Relaxed point defects in Sr4Ti3O10 (I4/mmm)

Each is one defect in a periodic cell, named by the atoms that it adds and removes. Nearby atoms may have rearranged, and its site needn't be the most stable one. Unless it was free, the lattice is the bulk crystal's, which may come from another functional.

One interstitial Li atom (LiO50Sr20Ti15, net moment 0.2 μB), relaxed in r2SCAN with the lattice free:
86
Lattice="7.8661 3.9089 -0.0003 3.9327 -7.817 -0.0002 -5.8995 -17.5889 -14.0666" pbc="T T T"
O -1.942 -23.468 -14.062
O -0.008 -21.492 -14.065
Ti 1.964 -21.506 -14.06
O -1.997 -19.555 -14.062
Ti 1.958 -17.608 -14.06
O 3.937 -17.623 -14.064
Ti -1.972 -21.511 -14.016
O -3.935 -17.603 -14.035
Ti -1.991 -17.579 -14.044
Ti 1.98 -13.717 -14.045
Sr 3.928 -19.566 -12.141
Sr -0.006 -19.549 -12.141
O -1.955 -17.585 -12.124
O 1.951 -17.628 -12.139
O 5.899 -17.603 -12.114
Sr 3.931 -15.654 -12.13
Sr -3.941 -15.643 -12.129
Sr -0.005 -15.649 -12.136
O -1.955 -13.671 -12.139
O 1.952 -13.712 -12.124
O -0.002 -17.603 -10.163
O 3.93 -17.604 -10.172
O 1.965 -15.655 -10.176
O -1.97 -15.643 -10.176
O 5.895 -15.646 -10.17
O -0.003 -13.695 -10.164
O 3.931 -13.694 -10.174
O -1.969 -11.74 -10.163
O 1.965 -11.742 -10.17
O 3.931 -9.785 -10.17
Ti 1.962 -17.605 -10.119
Ti -1.971 -13.692 -10.119
Ti 1.962 -13.696 -10.121
Ti 5.896 -13.692 -10.12
Ti 1.962 -9.786 -10.11
Sr -0.004 -15.648 -8.401
Sr 3.927 -15.644 -8.391
Sr -0.004 -11.74 -8.395
Sr 3.932 -11.745 -8.392
Sr 3.929 -7.831 -8.395
O 1.969 -13.703 -8.186
O 5.893 -13.687 -8.186
O -1.966 -9.785 -8.187
O 1.964 -9.785 -8.183
O 5.895 -9.787 -8.187
O 3.913 -11.758 -5.901
O 0.006 -11.72 -5.913
O 7.863 -11.741 -5.926
O 3.92 -7.852 -5.913
O 0.014 -7.814 -5.901
Sr 1.972 -13.68 -5.694
Sr 1.963 -9.786 -5.696
Sr 5.895 -9.79 -5.706
Sr 1.954 -5.891 -5.694
Sr 5.896 -5.872 -5.707
Ti 3.927 -11.735 -3.963
Ti -0.002 -7.836 -3.965
Ti 3.944 -7.849 -3.979
O 5.896 -7.831 -3.965
Ti 7.846 -7.813 -3.98
Ti 3.929 -3.923 -4.009
O 1.951 -11.734 -3.908
O 3.939 -9.796 -3.905
O 7.848 -9.784 -3.94
O 1.976 -7.836 -3.909
O -0.004 -5.878 -3.882
O 3.944 -5.879 -3.939
O 7.853 -5.867 -3.908
O 1.969 -3.933 -3.945
O 5.89 -3.914 -3.945
O 3.981 -7.817 -1.967
O 7.81 -7.844 -1.967
O 0.014 -3.984 -1.975
O 3.93 -3.923 -1.967
O 7.849 -3.862 -1.975
Li 7.862 -1.969 -1.987
Sr 2.37 -5.88 -1.936
Sr 5.945 -5.863 -1.936
Sr 9.827 -5.876 -1.937
Sr 1.911 -1.981 -1.936
Sr 5.487 -1.963 -1.936
O 7.863 -1.968 -0.083
O 7.853 -5.863 -0.037
O 9.844 -3.922 -0.031
O 5.884 -0.013 -0.031
O 7.873 1.927 -0.038
